Relaxed structures from a DFT study of Ru(tmm)(CO)3 adsorbed on Ru(0001) precovered with 1.9 tmm per nm²

They can include metastable forms and reference structures, such as a clean host or a free molecule. Learned potentials proposed many of the starting structures, and made any amorphous part.

A slab (C12H18Ru100), relaxed in rev-vdW-DF2 with the first 50 atoms held:
130
Lattice="13.5531 0 0 -6.7765 11.7373 0 0 0 25" pbc="T T F"
Ru 0 1.565 6
Ru 2.711 1.565 6
Ru 5.421 1.565 6
Ru 8.132 1.565 6
Ru 10.842 1.565 6
Ru -1.355 3.912 6
Ru 1.355 3.912 6
Ru 4.066 3.912 6
Ru 6.777 3.912 6
Ru 9.487 3.912 6
Ru -2.711 6.26 6
Ru 0 6.26 6
Ru 2.711 6.26 6
Ru 5.421 6.26 6
Ru 8.132 6.26 6
Ru -4.066 8.607 6
Ru -1.355 8.607 6
Ru 1.355 8.607 6
Ru 4.066 8.607 6
Ru 6.776 8.607 6
Ru -5.421 10.955 6
Ru -2.711 10.955 6
Ru 0 10.955 6
Ru 2.711 10.955 6
Ru 5.421 10.955 6
Ru 1.355 0.782 8.138
Ru 4.066 0.782 8.138
Ru 6.777 0.782 8.138
Ru 9.487 0.782 8.138
Ru 12.198 0.782 8.138
Ru 0 3.13 8.138
Ru 2.711 3.13 8.138
Ru 5.421 3.13 8.138
Ru 8.132 3.13 8.138
Ru 10.843 3.13 8.138
Ru -1.355 5.477 8.138
Ru 1.355 5.477 8.138
Ru 4.066 5.477 8.138
Ru 6.777 5.477 8.138
Ru 9.487 5.477 8.138
Ru -2.711 7.825 8.138
Ru 0 7.825 8.138
Ru 2.711 7.825 8.138
Ru 5.421 7.825 8.138
Ru 8.132 7.825 8.138
Ru -4.066 10.172 8.138
Ru -1.355 10.172 8.138
Ru 1.355 10.172 8.138
Ru 4.066 10.172 8.138
Ru 6.777 10.172 8.138
Ru 0 1.568 10.278
Ru 2.714 1.565 10.277
Ru 5.419 1.568 10.276
Ru 8.133 1.569 10.259
Ru 10.836 1.571 10.266
Ru -1.355 3.911 10.273
Ru 1.36 3.916 10.282
Ru 4.063 3.909 10.276
Ru 6.777 3.908 10.283
Ru 9.487 3.904 10.265
Ru -2.713 6.261 10.27
Ru 0.007 6.264 10.266
Ru 2.705 6.26 10.259
Ru 5.421 6.26 10.278
Ru 8.13 6.261 10.273
Ru -4.075 8.613 10.265
Ru -1.354 8.609 10.272
Ru 1.352 8.601 10.266
Ru 4.064 8.605 10.282
Ru 6.783 8.609 10.266
Ru -5.42 10.952 10.259
Ru -2.717 10.957 10.282
Ru -0.003 10.955 10.278
Ru 2.708 10.959 10.283
Ru 5.423 10.954 10.282
Ru 1.352 0.82 12.323
Ru 4.089 0.802 12.34
Ru 6.746 0.762 12.322
Ru 12.222 0.788 12.319
Ru 0.02 3.105 12.324
Ru 2.722 3.098 12.341
Ru 5.39 3.138 12.339
Ru -1.383 5.487 12.314
Ru 4.1 5.459 12.321
Ru 6.746 5.475 12.323
Ru 9.509 5.493 12.315
Ru -2.704 7.799 12.313
Ru 5.416 7.801 12.321
Ru -1.343 10.198 12.323
Ru 1.336 10.19 12.321
Ru 4.066 10.172 12.314
Ru 9.485 0.763 12.377
Ru 8.113 3.137 12.373
Ru 10.872 3.144 12.383
Ru 1.359 5.456 12.373
Ru -0.026 7.84 12.383
Ru 2.73 7.832 12.376
Ru 8.133 7.792 12.383
Ru -4.051 10.185 12.373
Ru 6.76 10.184 12.377
C 9.502 0.897 14.539
C 9.502 2.35 14.521
C 8.246 3.079 14.531
C 10.761 3.073 14.544
C 1.347 5.593 14.531
C 1.35 7.045 14.522
C 0.095 7.773 14.545
C 2.608 7.773 14.538
C 8.129 7.92 14.545
C 8.133 9.371 14.522
C -4.16 10.095 14.53
C 6.875 10.098 14.539
H 8.59 0.436 14.939
H 10.416 0.437 14.935
H 7.385 2.528 14.927
H 11.616 2.513 14.94
H 8.306 4.103 14.922
H 10.704 4.095 14.939
H 0.431 5.133 14.925
H 2.256 5.122 14.925
H -0.762 7.213 14.94
H 3.465 7.214 14.934
H 7.216 7.46 14.942
H 9.042 7.457 14.939
H 0.152 8.793 14.942
H 2.548 8.794 14.937
H -3.302 9.53 14.917
H 6.02 9.537 14.938
H -4.207 11.115 14.929
H 6.931 11.118 14.936

A slab (C12H18Ru100), relaxed in rev-vdW-DF2 with the first 50 atoms held:
130
Lattice="13.5531 0 0 -6.7765 11.7373 0 0 0 25" pbc="T T F"
Ru 0 1.565 6
Ru 2.711 1.565 6
Ru 5.421 1.565 6
Ru 8.132 1.565 6
Ru 10.842 1.565 6
Ru -1.355 3.912 6
Ru 1.355 3.912 6
Ru 4.066 3.912 6
Ru 6.777 3.912 6
Ru 9.487 3.912 6
Ru -2.711 6.26 6
Ru 0 6.26 6
Ru 2.711 6.26 6
Ru 5.421 6.26 6
Ru 8.132 6.26 6
Ru -4.066 8.607 6
Ru -1.355 8.607 6
Ru 1.355 8.607 6
Ru 4.066 8.607 6
Ru 6.776 8.607 6
Ru -5.421 10.955 6
Ru -2.711 10.955 6
Ru 0 10.955 6
Ru 2.711 10.955 6
Ru 5.421 10.955 6
Ru 1.355 0.782 8.138
Ru 4.066 0.782 8.138
Ru 6.777 0.782 8.138
Ru 9.487 0.782 8.138
Ru 12.198 0.782 8.138
Ru 0 3.13 8.138
Ru 2.711 3.13 8.138
Ru 5.421 3.13 8.138
Ru 8.132 3.13 8.138
Ru 10.843 3.13 8.138
Ru -1.355 5.477 8.138
Ru 1.355 5.477 8.138
Ru 4.066 5.477 8.138
Ru 6.777 5.477 8.138
Ru 9.487 5.477 8.138
Ru -2.711 7.825 8.138
Ru 0 7.825 8.138
Ru 2.711 7.825 8.138
Ru 5.421 7.825 8.138
Ru 8.132 7.825 8.138
Ru -4.066 10.172 8.138
Ru -1.355 10.172 8.138
Ru 1.355 10.172 8.138
Ru 4.066 10.172 8.138
Ru 6.777 10.172 8.138
Ru -0.003 1.561 10.258
Ru 2.707 1.566 10.281
Ru 5.425 1.569 10.275
Ru 8.13 1.565 10.285
Ru 10.845 1.563 10.274
Ru -1.357 3.91 10.276
Ru 1.355 3.915 10.278
Ru 4.071 3.919 10.268
Ru 6.773 3.914 10.261
Ru 9.486 3.914 10.285
Ru -2.71 6.262 10.272
Ru -0.002 6.266 10.273
Ru 2.712 6.259 10.267
Ru 5.418 6.252 10.268
Ru 8.131 6.255 10.275
Ru -4.066 8.603 10.273
Ru -1.354 8.607 10.261
Ru 1.349 8.606 10.273
Ru 4.064 8.606 10.278
Ru 6.774 8.61 10.281
Ru -5.432 10.961 10.266
Ru -2.707 10.957 10.273
Ru -0.002 10.953 10.272
Ru 2.712 10.958 10.276
Ru 5.423 10.959 10.258
Ru 4.071 0.782 12.314
Ru 6.805 0.773 12.331
Ru 9.463 0.789 12.334
Ru 2.686 3.136 12.319
Ru 8.166 3.11 12.327
Ru 10.824 3.147 12.334
Ru 0.006 3.165 12.323
Ru -1.352 5.424 12.327
Ru 1.339 5.458 12.324
Ru 9.51 5.457 12.331
Ru 2.72 7.849 12.324
Ru 5.403 7.843 12.319
Ru 8.135 7.821 12.314
Ru 4.039 10.149 12.323
Ru -4.068 10.174 12.306
Ru 1.403 10.196 12.327
Ru 1.376 0.796 12.378
Ru 12.18 0.792 12.376
Ru 5.426 3.106 12.378
Ru 4.038 5.494 12.385
Ru 6.799 5.485 12.377
Ru -2.725 7.815 12.376
Ru 0.015 7.816 12.375
Ru 6.776 10.148 12.378
Ru -1.354 10.189 12.377
C 1.285 0.715 14.54
C 12.321 0.709 14.534
C 5.411 3.244 14.538
C 5.418 4.696 14.524
C 4.164 5.426 14.545
C 6.678 5.419 14.537
C -2.608 7.877 14.541
C -0.091 7.873 14.539
C -1.348 8.601 14.523
C -1.346 10.055 14.541
C 6.812 10.272 14.541
C -6.748 11.724 14.522
H 11.465 0.148 14.925
H 2.141 0.155 14.938
H 1.229 1.735 14.938
H 12.372 1.732 14.926
H 4.494 2.788 14.933
H 6.319 2.773 14.933
H 3.305 4.872 14.942
H 7.536 4.859 14.929
H 4.224 6.449 14.937
H 6.625 6.441 14.934
H -2.556 6.855 14.936
H -0.15 6.85 14.93
H -3.459 8.438 14.944
H 0.767 8.43 14.933
H 5.905 9.805 14.943
H 7.729 9.817 14.936
H -2.257 10.514 14.945
H -0.434 10.517 14.936

A slab (C12H18Ru100), relaxed in rev-vdW-DF2 with the first 50 atoms held:
130
Lattice="13.5531 0 0 -6.7765 11.7373 0 0 0 25" pbc="T T F"
Ru 0 1.565 6
Ru 2.711 1.565 6
Ru 5.421 1.565 6
Ru 8.132 1.565 6
Ru 10.842 1.565 6
Ru -1.355 3.912 6
Ru 1.355 3.912 6
Ru 4.066 3.912 6
Ru 6.777 3.912 6
Ru 9.487 3.912 6
Ru -2.711 6.26 6
Ru 0 6.26 6
Ru 2.711 6.26 6
Ru 5.421 6.26 6
Ru 8.132 6.26 6
Ru -4.066 8.607 6
Ru -1.355 8.607 6
Ru 1.355 8.607 6
Ru 4.066 8.607 6
Ru 6.776 8.607 6
Ru -5.421 10.955 6
Ru -2.711 10.955 6
Ru 0 10.955 6
Ru 2.711 10.955 6
Ru 5.421 10.955 6
Ru 1.355 0.782 8.138
Ru 4.066 0.782 8.138
Ru 6.777 0.782 8.138
Ru 9.487 0.782 8.138
Ru 12.198 0.782 8.138
Ru 0 3.13 8.138
Ru 2.711 3.13 8.138
Ru 5.421 3.13 8.138
Ru 8.132 3.13 8.138
Ru 10.843 3.13 8.138
Ru -1.355 5.477 8.138
Ru 1.355 5.477 8.138
Ru 4.066 5.477 8.138
Ru 6.777 5.477 8.138
Ru 9.487 5.477 8.138
Ru -2.711 7.825 8.138
Ru 0 7.825 8.138
Ru 2.711 7.825 8.138
Ru 5.421 7.825 8.138
Ru 8.132 7.825 8.138
Ru -4.066 10.172 8.138
Ru -1.355 10.172 8.138
Ru 1.355 10.172 8.138
Ru 4.066 10.172 8.138
Ru 6.777 10.172 8.138
Ru -0.002 1.565 10.274
Ru 2.708 1.57 10.275
Ru 5.428 1.57 10.286
Ru 8.131 1.564 10.256
Ru 10.838 1.568 10.282
Ru -1.359 3.914 10.283
Ru 1.352 3.914 10.265
Ru 4.066 3.913 10.261
Ru 6.772 3.909 10.277
Ru 9.492 3.914 10.28
Ru -2.712 6.259 10.269
Ru -0.006 6.259 10.28
Ru 2.711 6.256 10.272
Ru 5.418 6.259 10.267
Ru 8.137 6.265 10.284
Ru -4.072 8.607 10.261
Ru -1.357 8.607 10.27
Ru 1.354 8.609 10.28
Ru 4.064 8.607 10.264
Ru 6.782 8.613 10.268
Ru -5.425 10.949 10.267
Ru -2.714 10.952 10.284
Ru 0.005 10.954 10.267
Ru 2.702 10.959 10.263
Ru 5.423 10.958 10.273
Ru 1.341 0.807 12.322
Ru 4.062 0.768 12.313
Ru 12.217 0.811 12.323
Ru -0.023 3.129 12.333
Ru 8.147 3.164 12.322
Ru 10.855 3.152 12.342
Ru 9.497 5.449 12.337
Ru -1.362 5.481 12.347
Ru 1.307 5.502 12.319
Ru 6.808 5.469 12.318
Ru -2.672 7.806 12.323
Ru -0.013 7.801 12.333
Ru 2.714 7.817 12.324
Ru 5.394 7.831 12.316
Ru 4.076 10.141 12.308
Ru -1.364 10.153 12.319
Ru 6.782 0.778 12.376
Ru 9.516 0.781 12.369
Ru 2.675 3.14 12.374
Ru 5.415 3.138 12.381
Ru 4.065 5.506 12.377
Ru 8.134 7.805 12.375
Ru 1.362 10.133 12.375
Ru -4.047 10.179 12.377
Ru 6.753 10.189 12.383
C 7.026 0.649 14.523
C 9.529 0.571 14.521
C 2.685 3.339 14.535
C 5.187 3.256 14.532
C 3.96 4.034 14.524
C 4.018 5.48 14.548
C 8.13 7.94 14.534
C -5.419 9.393 14.522
C -4.162 10.12 14.54
C 6.878 10.121 14.544
C 1.423 10.167 14.54
C 1.478 11.613 14.515
H 6.155 0.129 14.947
H 7.144 1.664 14.917
H 5.063 2.243 14.929
H 1.83 3.931 14.884
H 4.947 5.904 14.948
H 3.122 5.989 14.92
H 7.215 7.483 14.934
H 9.04 7.468 14.924
H -3.303 9.562 14.933
H 6.022 9.56 14.938
H 0.498 9.734 14.939
H 2.323 9.662 14.909
H -4.223 11.14 14.941
H 6.934 11.142 14.941
H 3.608 11.713 14.867
H 9.516 1.579 14.954
H 2.706 2.335 14.974
H 6.061 3.77 14.955

A slab (C12H18Ru100), relaxed in rev-vdW-DF2 with the first 50 atoms held:
130
Lattice="13.5531 0 0 -6.7765 11.7373 0 0 0 25" pbc="T T F"
Ru 0 1.565 6
Ru 2.711 1.565 6
Ru 5.421 1.565 6
Ru 8.132 1.565 6
Ru 10.842 1.565 6
Ru -1.355 3.912 6
Ru 1.355 3.912 6
Ru 4.066 3.912 6
Ru 6.777 3.912 6
Ru 9.487 3.912 6
Ru -2.711 6.26 6
Ru 0 6.26 6
Ru 2.711 6.26 6
Ru 5.421 6.26 6
Ru 8.132 6.26 6
Ru -4.066 8.607 6
Ru -1.355 8.607 6
Ru 1.355 8.607 6
Ru 4.066 8.607 6
Ru 6.776 8.607 6
Ru -5.421 10.955 6
Ru -2.711 10.955 6
Ru 0 10.955 6
Ru 2.711 10.955 6
Ru 5.421 10.955 6
Ru 1.355 0.782 8.138
Ru 4.066 0.782 8.138
Ru 6.777 0.782 8.138
Ru 9.487 0.782 8.138
Ru 12.198 0.782 8.138
Ru 0 3.13 8.138
Ru 2.711 3.13 8.138
Ru 5.421 3.13 8.138
Ru 8.132 3.13 8.138
Ru 10.843 3.13 8.138
Ru -1.355 5.477 8.138
Ru 1.355 5.477 8.138
Ru 4.066 5.477 8.138
Ru 6.777 5.477 8.138
Ru 9.487 5.477 8.138
Ru -2.711 7.825 8.138
Ru 0 7.825 8.138
Ru 2.711 7.825 8.138
Ru 5.421 7.825 8.138
Ru 8.132 7.825 8.138
Ru -4.066 10.172 8.138
Ru -1.355 10.172 8.138
Ru 1.355 10.172 8.138
Ru 4.066 10.172 8.138
Ru 6.777 10.172 8.138
Ru 0.005 1.564 10.282
Ru 2.705 1.563 10.282
Ru 5.427 1.565 10.273
Ru 8.131 1.568 10.26
Ru 10.834 1.566 10.273
Ru -1.354 3.916 10.283
Ru 1.355 3.917 10.267
Ru 4.063 3.915 10.283
Ru 6.782 3.914 10.264
Ru 9.481 3.914 10.264
Ru -2.713 6.262 10.284
Ru 0.003 6.262 10.261
Ru 2.706 6.262 10.261
Ru 5.422 6.263 10.285
Ru 8.132 6.258 10.272
Ru -4.07 8.61 10.275
Ru -1.355 8.603 10.275
Ru 1.355 8.595 10.269
Ru 4.065 8.602 10.275
Ru 6.779 8.61 10.275
Ru -5.422 10.954 10.261
Ru -2.715 10.953 10.266
Ru -0.002 10.959 10.274
Ru 2.711 10.959 10.274
Ru 5.423 10.953 10.266
Ru 4.086 0.809 12.32
Ru 12.18 0.811 12.318
Ru -0.026 3.13 12.325
Ru 2.739 3.127 12.325
Ru 5.382 3.155 12.322
Ru 10.883 3.152 12.322
Ru -1.389 5.462 12.328
Ru 4.102 5.461 12.326
Ru 6.763 5.495 12.335
Ru 9.502 5.493 12.336
Ru -2.727 7.807 12.328
Ru 5.441 7.806 12.33
Ru 8.135 7.77 12.331
Ru -1.36 10.175 12.314
Ru 1.356 10.167 12.307
Ru 4.07 10.174 12.314
Ru 1.357 0.798 12.378
Ru 6.767 0.77 12.379
Ru 9.502 0.773 12.377
Ru 8.133 3.152 12.375
Ru 1.358 5.453 12.381
Ru -0.025 7.835 12.38
Ru 2.736 7.835 12.38
Ru -4.049 10.165 12.377
Ru 6.76 10.166 12.377
C 1.365 0.682 14.544
C 6.89 0.814 14.546
C 9.406 0.821 14.546
C 8.146 1.545 14.525
C 8.142 2.998 14.537
C 1.367 5.615 14.54
C 1.362 7.067 14.523
C 0.103 7.79 14.54
C 2.615 7.8 14.54
C -4.155 10.24 14.541
C 6.882 10.24 14.541
C -5.413 10.968 14.526
H 0.453 1.147 14.938
H 2.277 1.146 14.938
H 6.034 1.37 14.946
H 10.261 1.384 14.939
H 7.229 3.459 14.929
H 9.053 3.464 14.929
H 0.457 5.15 14.938
H 2.283 5.157 14.932
H -0.754 7.234 14.938
H 3.477 7.251 14.938
H 0.159 8.812 14.936
H 2.55 8.822 14.934
H -4.211 9.219 14.936
H 6.938 9.219 14.937
H -3.3 10.799 14.938
H 6.027 10.8 14.939
H 0.177 11.532 14.947
H 2.575 11.54 14.948

A slab (C19H24O3Ru101), relaxed in rev-vdW-DF2 with the first 50 atoms held:
147
Lattice="13.5531 0 0 -6.7765 11.7373 0 0 0 25" pbc="T T F"
Ru 0 1.565 6
Ru 2.711 1.565 6
Ru 5.421 1.565 6
Ru 8.132 1.565 6
Ru 10.842 1.565 6
Ru -1.355 3.912 6
Ru 1.355 3.912 6
Ru 4.066 3.912 6
Ru 6.777 3.912 6
Ru 9.487 3.912 6
Ru -2.711 6.26 6
Ru 0 6.26 6
Ru 2.711 6.26 6
Ru 5.421 6.26 6
Ru 8.132 6.26 6
Ru -4.066 8.607 6
Ru -1.355 8.607 6
Ru 1.355 8.607 6
Ru 4.066 8.607 6
Ru 6.776 8.607 6
Ru -5.421 10.955 6
Ru -2.711 10.955 6
Ru 0 10.955 6
Ru 2.711 10.955 6
Ru 5.421 10.955 6
Ru 1.355 0.782 8.138
Ru 4.066 0.782 8.138
Ru 6.777 0.782 8.138
Ru 9.487 0.782 8.138
Ru 12.198 0.782 8.138
Ru 0 3.13 8.138
Ru 2.711 3.13 8.138
Ru 5.421 3.13 8.138
Ru 8.132 3.13 8.138
Ru 10.843 3.13 8.138
Ru -1.355 5.477 8.138
Ru 1.355 5.477 8.138
Ru 4.066 5.477 8.138
Ru 6.777 5.477 8.138
Ru 9.487 5.477 8.138
Ru -2.711 7.825 8.138
Ru 0 7.825 8.138
Ru 2.711 7.825 8.138
Ru 5.421 7.825 8.138
Ru 8.132 7.825 8.138
Ru -4.066 10.172 8.138
Ru -1.355 10.172 8.138
Ru 1.355 10.172 8.138
Ru 4.066 10.172 8.138
Ru 6.777 10.172 8.138
Ru 2.716 1.559 10.223
Ru -0.009 1.572 10.268
Ru 5.417 1.572 10.277
Ru 8.134 1.564 10.283
Ru 10.84 1.565 10.252
Ru -1.354 3.926 10.273
Ru 1.363 3.895 10.282
Ru 4.058 3.887 10.277
Ru 6.772 3.917 10.276
Ru 9.489 3.914 10.266
Ru -2.701 6.267 10.266
Ru -0.006 6.258 10.278
Ru 2.709 6.27 10.27
Ru 5.423 6.264 10.276
Ru 8.13 6.267 10.261
Ru -4.071 8.613 10.304
Ru -1.354 8.598 10.265
Ru 1.358 8.602 10.278
Ru 4.075 8.611 10.296
Ru 6.771 8.603 10.275
Ru -5.41 10.965 10.269
Ru -2.708 10.957 10.269
Ru -0.002 10.957 10.262
Ru 2.718 10.959 10.261
Ru 5.416 10.955 10.27
Ru 6.794 0.801 12.323
Ru 1.352 0.867 12.331
Ru -0.029 3.135 12.316
Ru 5.458 3.117 12.32
Ru 8.134 3.14 12.313
Ru 10.837 3.16 12.313
Ru 1.367 5.439 12.327
Ru 4.059 5.461 12.315
Ru 9.494 5.454 12.309
Ru 2.714 7.839 12.32
Ru -1.316 10.165 12.315
Ru 1.348 10.175 12.303
Ru 6.78 10.177 12.345
Ru 4.151 0.76 12.417
Ru 9.455 0.813 12.359
Ru 12.172 0.83 12.352
Ru 6.772 5.432 12.362
Ru -1.368 5.487 12.406
Ru 0.058 7.833 12.372
Ru 5.418 7.811 12.385
Ru 8.142 7.777 12.363
Ru -2.686 7.882 12.369
Ru -4.031 10.198 12.404
Ru 4.046 10.187 12.377
Ru 2.718 3.157 12.454
C -5.28 11.196 13.792
C 2.58 4.456 14.181
C 4.715 0.728 14.347
H 1.671 5.134 14.306
H 3.47 5.092 14.433
O 7.39 10.549 14.43
C 10.631 0.2 14.501
C 9.353 0.868 14.528
C 11.864 0.972 14.494
C 6.679 5.34 14.528
C 6.771 6.78 14.505
C -1.165 7.261 14.512
C 8.079 7.408 14.49
C 5.585 7.613 14.535
C 0.179 7.79 14.54
C -2.279 8.201 14.473
C 3.926 10.486 14.521
Ru 2.727 1.225 14.623
C -1.412 5.825 14.562
H -1.987 9.233 14.738
H 11.738 2.011 14.832
H 8.877 6.726 14.812
H 8.501 0.285 14.894
H 12.734 0.48 14.943
H 9.357 1.901 14.895
H 0.346 2.914 14.905
H 7.553 4.807 14.919
H 5.733 4.929 14.896
H -2.403 5.545 14.94
H 0.958 7.117 14.916
H 5.773 8.605 14.948
H 0.276 8.81 14.929
H 3.034 9.987 14.926
O 5.693 0.566 15.017
H -0.615 5.236 15.033
H 4.686 7.143 14.955
H -3.175 7.9 15.02
H 8.14 8.398 14.958
H 4.853 10.109 14.955
C 2.462 3.366 15.191
C 1.243 2.671 15.488
H 4.601 3.174 15.579
C 3.606 2.818 15.859
C 2.617 0.119 16.146
H 1.047 2.376 16.522
H 3.507 2.529 16.907
O -4.223 11.169 17.075

A slab (C19H24O3Ru101), relaxed in rev-vdW-DF2 with the first 50 atoms held:
147
Lattice="13.5531 0 0 -6.7765 11.7373 0 0 0 25" pbc="T T F"
Ru 0 1.565 6
Ru 2.711 1.565 6
Ru 5.421 1.565 6
Ru 8.132 1.565 6
Ru 10.842 1.565 6
Ru -1.355 3.912 6
Ru 1.355 3.912 6
Ru 4.066 3.912 6
Ru 6.777 3.912 6
Ru 9.487 3.912 6
Ru -2.711 6.26 6
Ru 0 6.26 6
Ru 2.711 6.26 6
Ru 5.421 6.26 6
Ru 8.132 6.26 6
Ru -4.066 8.607 6
Ru -1.355 8.607 6
Ru 1.355 8.607 6
Ru 4.066 8.607 6
Ru 6.776 8.607 6
Ru -5.421 10.955 6
Ru -2.711 10.955 6
Ru 0 10.955 6
Ru 2.711 10.955 6
Ru 5.421 10.955 6
Ru 1.355 0.782 8.138
Ru 4.066 0.782 8.138
Ru 6.777 0.782 8.138
Ru 9.487 0.782 8.138
Ru 12.198 0.782 8.138
Ru 0 3.13 8.138
Ru 2.711 3.13 8.138
Ru 5.421 3.13 8.138
Ru 8.132 3.13 8.138
Ru 10.843 3.13 8.138
Ru -1.355 5.477 8.138
Ru 1.355 5.477 8.138
Ru 4.066 5.477 8.138
Ru 6.777 5.477 8.138
Ru 9.487 5.477 8.138
Ru -2.711 7.825 8.138
Ru 0 7.825 8.138
Ru 2.711 7.825 8.138
Ru 5.421 7.825 8.138
Ru 8.132 7.825 8.138
Ru -4.066 10.172 8.138
Ru -1.355 10.172 8.138
Ru 1.355 10.172 8.138
Ru 4.066 10.172 8.138
Ru 6.777 10.172 8.138
Ru 2.714 1.568 10.198
Ru 0.003 1.572 10.265
Ru 5.426 1.573 10.254
Ru 8.13 1.561 10.255
Ru 10.836 1.559 10.269
Ru -1.353 3.922 10.287
Ru 1.368 3.889 10.28
Ru 4.049 3.889 10.294
Ru 6.777 3.918 10.269
Ru 9.486 3.918 10.264
Ru -2.704 6.266 10.268
Ru -0.002 6.265 10.279
Ru 2.711 6.273 10.269
Ru 5.421 6.265 10.291
Ru 8.127 6.265 10.262
Ru -4.061 8.613 10.287
Ru -1.349 8.603 10.285
Ru 1.354 8.598 10.291
Ru 4.066 8.599 10.263
Ru 6.769 8.605 10.289
Ru 5.421 10.948 10.259
Ru -5.412 10.973 10.284
Ru -2.708 10.967 10.273
Ru 0.003 10.963 10.283
Ru 2.716 10.954 10.267
Ru 9.528 0.835 12.341
Ru 12.212 0.805 12.297
Ru -0.03 3.113 12.323
Ru 10.881 3.101 12.325
Ru 5.442 3.15 12.313
Ru 1.363 5.443 12.325
Ru 4.082 5.431 12.331
Ru 6.779 5.484 12.325
Ru 9.459 5.49 12.303
Ru 8.131 7.812 12.319
Ru -4.07 10.155 12.322
Ru 1.357 10.18 12.311
Ru 6.806 10.171 12.344
Ru 1.317 0.819 12.399
Ru 4.119 0.814 12.384
Ru 6.832 0.8 12.371
Ru 8.112 3.179 12.36
Ru -1.374 5.458 12.373
Ru -2.745 7.821 12.366
Ru -0.004 7.823 12.387
Ru 2.718 7.831 12.386
Ru 5.44 7.823 12.383
Ru -1.336 10.185 12.358
Ru 4.077 10.192 12.361
Ru 2.708 3.139 12.469
C 2.685 4.478 14.144
C -2.51 11.643 14.119
C -5.629 11.685 14.147
H 3.605 5.115 14.331
H 1.791 5.159 14.321
C 9.762 1.571 14.37
C 7.313 0.909 14.508
C 8.348 1.94 14.466
C 8 3.334 14.535
C -1.514 5.535 14.53
C -1.539 6.987 14.515
C -2.801 7.695 14.53
C -0.283 7.716 14.536
C 2.914 7.952 14.536
C 4.189 8.646 14.521
C 4.149 10.095 14.518
H 10.443 2.43 14.568
C 5.437 7.915 14.555
O -1.811 10.742 14.574
O 7.249 10.776 14.615
Ru 2.73 1.203 14.68
H 6.992 3.571 14.889
H 8.763 4.015 14.924
H -2.432 5.059 14.898
H -3.663 7.108 14.871
H 6.306 8.469 14.923
H 2.096 8.565 14.927
H -0.344 8.733 14.943
H 3.211 10.495 14.919
H 5.035 10.605 14.904
H 0.883 11.665 14.862
H 10.091 0.705 14.953
H 6.389 1.212 15.015
H -0.614 5.09 14.971
H 5.374 6.897 14.957
H 2.934 6.957 14.994
H 0.547 7.14 14.956
H -2.776 8.704 14.953
H 0.519 3.012 15.172
C 2.67 3.4 15.171
H 4.828 3.14 15.262
C 1.473 2.771 15.654
C 3.876 2.824 15.7
C 2.759 0.188 16.288
H 1.407 2.541 16.719
H 3.915 2.599 16.768
O -3.99 11.258 17.227
